Relaxed structures: Mo(110) on Ta-ended TaN(0001) (ε-TaN structure)

The metal film is strained to fit the substrate, and the learned potential PET-MAD placed it. DFT then relaxed the substrate's upper half and the film's two nearest planes, with the rest of the film rigid.

The substrate's slab alone (27 N and 27 Ta atoms), relaxed in r2SCAN+rVV10:
54
Lattice="5.189 0 0 2.5945 13.4814 0 0 0 27.0356" pbc="T T F"
Ta 0 0 5.5
N 1.933 0 5.515
N 4.222 1.674 5.515
N 1.628 2.819 5.515
Ta 2.594 4.494 5.5
N 4.527 4.494 5.515
N 1.628 6.168 5.515
N 4.222 7.313 5.515
N 1.933 8.987 5.515
Ta 5.189 8.987 5.5
N 4.222 10.662 5.515
N 6.816 11.807 5.515
Ta 2.594 1.498 6.701
Ta 5.189 2.996 6.701
Ta 5.189 5.992 6.701
Ta 2.594 7.49 6.701
Ta 2.594 10.486 6.701
Ta 5.189 11.983 6.701
Ta 0 0 8.281
N 2.038 0 8.281
N 4.17 1.765 8.281
N 1.576 2.729 8.281
Ta 2.595 4.494 8.281
N 4.632 4.494 8.281
N 1.576 6.259 8.281
N 4.17 7.223 8.281
N 2.038 8.988 8.281
Ta 5.189 8.988 8.281
N 4.17 10.752 8.281
N 6.765 11.717 8.281
Ta 2.595 1.498 9.713
Ta 5.189 2.996 9.713
Ta 5.189 5.992 9.713
Ta 2.594 7.489 9.713
Ta 2.595 10.485 9.713
Ta 5.189 11.983 9.713
Ta 0 0 11.213
N 2.029 0 11.164
N 4.175 1.758 11.166
N 1.58 2.736 11.167
Ta 2.594 4.494 11.213
N 4.623 4.494 11.164
N 1.58 6.251 11.166
N 4.174 7.229 11.167
N 2.029 8.988 11.164
Ta 5.189 8.987 11.213
N 4.175 10.745 11.166
N 6.769 11.723 11.167
Ta 2.598 1.496 12.582
Ta 5.19 2.999 12.582
Ta 5.192 5.989 12.582
Ta 2.596 7.493 12.582
Ta 2.598 10.483 12.582
Ta 5.19 11.987 12.582

The strained film alone (40 Mo atoms), relaxed in r2SCAN+rVV10:
40
Lattice="5.189 0 0 2.5945 13.4814 0 0 0 27.0356" pbc="T T F"
Mo 3.108 1.127 14.924
Mo 5.443 2.475 14.924
Mo 2.589 3.823 14.924
Mo 4.924 5.171 14.924
Mo 2.07 6.519 14.924
Mo 4.405 7.867 14.924
Mo 6.74 9.216 14.924
Mo 3.886 10.564 14.924
Mo 6.221 11.912 14.924
Mo 3.367 13.26 14.924
Mo 4.536 0.452 17.053
Mo 1.682 1.8 17.053
Mo 4.017 3.148 17.053
Mo 1.163 4.496 17.053
Mo 3.498 5.844 17.053
Mo 5.833 7.192 17.053
Mo 2.979 8.54 17.053
Mo 5.314 9.889 17.053
Mo 2.46 11.237 17.053
Mo 4.795 12.585 17.053
Mo 3.109 1.127 19.273
Mo 5.444 2.475 19.273
Mo 2.59 3.823 19.273
Mo 4.925 5.171 19.273
Mo 2.072 6.52 19.273
Mo 4.407 7.868 19.273
Mo 6.742 9.216 19.273
Mo 3.888 10.564 19.273
Mo 6.223 11.912 19.273
Mo 3.369 13.26 19.273
Mo 4.536 0.453 21.496
Mo 1.682 1.801 21.496
Mo 4.017 3.149 21.496
Mo 1.163 4.497 21.496
Mo 3.498 5.845 21.496
Mo 5.833 7.194 21.496
Mo 2.979 8.542 21.496
Mo 5.315 9.89 21.496
Mo 2.461 11.238 21.496
Mo 4.796 12.586 21.496
